Relaxed structures: P21/m MoTe2(001) on Fm-3m Ni(110)

2 cells of MoTe2(001) on 5 of Ni(110), with [010] along [001]; the film is strained by −0.8% and −3.1% in the plane and +3.3% along its normal. The learned potential PET-MAD placed the film on the substrate, for up to three pairs of terminations. DFT then relaxed up to 6 Å on each side of the interface, with the rest of the substrate held and the rest of the film rigid, and the same atoms of each slab alone.

The interface (8 Mo, 50 Ni and 16 Te atoms), relaxed in r2SCAN+rVV10:
74
Lattice="0 3.469 0 -12.2647 0 0 0 0 38.4" pbc="T T F"
Ni -11.038 1.734 7.163
Ni -8.585 1.734 7.163
Ni -6.132 1.734 7.163
Ni -3.679 1.734 7.163
Ni -1.226 1.734 7.163
Ni -9.812 0 8.389
Ni -7.359 0 8.389
Ni -4.906 0 8.389
Ni -2.453 0 8.389
Ni 0 0 8.389
Ni -11.038 1.734 9.616
Ni -8.585 1.734 9.616
Ni -6.132 1.734 9.616
Ni -3.679 1.734 9.616
Ni -1.226 1.734 9.616
Ni -9.812 0 10.842
Ni -7.359 0 10.842
Ni -4.906 0 10.842
Ni -2.453 0 10.842
Ni 0 0 10.842
Ni -11.038 1.734 12.069
Ni -8.585 1.734 12.069
Ni -6.132 1.734 12.069
Ni -3.679 1.734 12.069
Ni -1.226 1.734 12.069
Ni -9.811 0.001 13.288
Ni -7.361 0 13.3
Ni -4.906 0.001 13.294
Ni -12.263 3.469 13.284
Ni -2.453 3.468 13.286
Ni -11.035 1.734 14.509
Ni -8.584 1.735 14.52
Ni -6.134 1.735 14.52
Ni -3.683 1.734 14.509
Ni -1.227 1.735 14.503
Ni -2.448 0.001 15.737
Ni -0.001 0.001 15.717
Ni -9.812 0.001 15.758
Ni -7.36 0.001 15.764
Ni -4.908 0.001 15.75
Ni -1.24 1.736 16.95
Ni -11.037 1.735 16.961
Ni -8.592 1.736 16.986
Ni -6.123 1.735 16.97
Ni -3.678 1.735 16.965
Ni -9.807 0.002 18.144
Ni -2.488 0 18.132
Ni -0.011 0.001 18.134
Ni -7.375 0 18.227
Ni -4.875 0.003 18.201
Te -6.324 1.735 19.785
Te -0.211 1.736 19.937
Te -3.308 0.002 20.494
Te -9.461 0.002 20.578
Mo -7.049 0.002 21.854
Mo -0.927 0.002 21.933
Mo -4.83 1.737 22.044
Mo -10.966 1.736 22.153
Te -8.498 1.737 23.485
Te -2.431 1.737 23.502
Te -5.464 0.002 24.018
Te -11.601 0.002 24.117
Te -9.055 3.468 27.155
Te -2.923 3.468 27.155
Te -12.147 1.734 27.709
Te -6.015 1.734 27.709
Mo -8.419 1.732 29.132
Mo -2.286 1.732 29.132
Mo -10.647 3.463 29.329
Mo -4.515 3.463 29.329
Te -6.924 3.462 30.769
Te -0.792 3.462 30.769
Te -10.012 1.73 31.303
Te -3.88 1.73 31.303

The strained slab of P21/m MoTe2(001) alone (8 Mo and 16 Te atoms), relaxed in r2SCAN+rVV10:
24
Lattice="0 3.469 0 -12.2647 0 0 0 0 25.6" pbc="T T F"
Te -6.483 1.734 7.095
Te -0.351 1.734 7.095
Te -9.513 3.469 7.662
Te -3.38 3.468 7.662
Mo -7.1 3.468 9.061
Mo -0.968 3.468 9.061
Mo -11.015 1.734 9.27
Mo -4.882 1.733 9.27
Te -8.603 1.734 10.659
Te -2.471 1.734 10.659
Te -11.643 3.468 11.239
Te -5.511 3.468 11.239
Te -9.124 0 14.304
Te -2.992 0 14.304
Te -12.216 1.735 14.858
Te -6.084 1.735 14.858
Mo -8.488 1.733 16.282
Mo -2.355 1.733 16.282
Mo -10.716 3.464 16.478
Mo -4.584 3.464 16.478
Te -6.993 3.462 17.918
Te -0.861 3.462 17.918
Te -10.081 1.73 18.453
Te -3.949 1.73 18.453

The interface (8 Mo, 50 Ni and 16 Te atoms), relaxed in r2SCAN+rVV10:
74
Lattice="0 3.469 0 -12.2647 0 0 0 0 38.4" pbc="T T F"
Ni -11.038 1.734 7.16
Ni -8.585 1.734 7.16
Ni -6.132 1.734 7.16
Ni -3.679 1.734 7.16
Ni -1.226 1.734 7.16
Ni -9.812 0 8.386
Ni -7.359 0 8.386
Ni -4.906 0 8.386
Ni -2.453 0 8.386
Ni 0 0 8.386
Ni -11.038 1.734 9.613
Ni -8.585 1.734 9.613
Ni -6.132 1.734 9.613
Ni -3.679 1.734 9.613
Ni -1.226 1.734 9.613
Ni -9.812 0 10.839
Ni -7.359 0 10.839
Ni -4.906 0 10.839
Ni -2.453 0 10.839
Ni 0 0 10.839
Ni -11.038 1.734 12.066
Ni -8.585 1.734 12.066
Ni -6.132 1.734 12.066
Ni -3.679 1.734 12.066
Ni -1.226 1.734 12.066
Ni -7.358 0 13.291
Ni -2.454 0 13.285
Ni -0.002 0 13.28
Ni -9.811 3.468 13.284
Ni -4.904 3.468 13.297
Ni -11.037 1.734 14.5
Ni -8.581 1.733 14.509
Ni -6.132 1.733 14.518
Ni -3.68 1.735 14.515
Ni -1.229 1.733 14.505
Ni -12.263 0.001 15.713
Ni -9.816 0 15.737
Ni -7.356 0 15.753
Ni -4.903 0 15.756
Ni -2.452 0.001 15.752
Ni -11.023 1.735 16.946
Ni -8.587 1.735 16.966
Ni -6.142 1.735 16.969
Ni -3.67 1.735 16.979
Ni -1.226 1.735 16.956
Ni -12.253 0.001 18.129
Ni -2.451 0.001 18.137
Ni -9.778 3.468 18.139
Ni -7.389 0.002 18.204
Ni -4.886 3.468 18.21
Te -5.853 1.734 19.794
Te -11.967 1.735 19.928
Te -8.871 0 20.484
Te -2.725 0 20.579
Mo -11.254 0 21.931
Mo -5.132 0.001 21.863
Mo -7.355 1.735 22.039
Mo -1.214 1.734 22.145
Te -9.75 1.734 23.501
Te -3.677 1.735 23.487
Te -6.739 0 24.017
Te -0.601 0 24.111
Te -10.301 0.002 27.148
Te -4.169 0.002 27.148
Te -7.221 1.732 27.71
Te -1.089 1.732 27.71
Mo -10.941 1.734 29.123
Mo -4.809 1.734 29.123
Mo -8.714 3.467 29.328
Mo -2.582 3.467 29.328
Te -6.305 3.467 30.761
Te -0.173 3.467 30.761
Te -9.353 1.734 31.302
Te -3.221 1.734 31.302

The strained slab of P21/m MoTe2(001) alone (8 Mo and 16 Te atoms), relaxed in r2SCAN+rVV10:
24
Lattice="0 3.469 0 -12.2647 0 0 0 0 25.6" pbc="T T F"
Te -11.943 1.736 7.095
Te -5.811 1.736 7.095
Te -8.921 0.001 7.663
Te -2.788 0.001 7.663
Mo -11.331 0.002 9.063
Mo -5.199 0.002 9.063
Mo -7.414 1.737 9.267
Mo -1.282 1.737 9.267
Te -9.824 1.737 10.657
Te -3.691 1.737 10.657
Te -6.805 0.003 11.238
Te -0.672 0.003 11.238
Te -10.363 0.003 14.297
Te -4.231 0.003 14.297
Te -7.283 1.732 14.859
Te -1.151 1.732 14.859
Mo -11.003 1.734 16.273
Mo -4.871 1.734 16.273
Mo -8.776 3.467 16.478
Mo -2.644 3.467 16.478
Te -6.367 3.467 17.91
Te -0.235 3.467 17.91
Te -9.415 1.734 18.452
Te -3.283 1.734 18.452
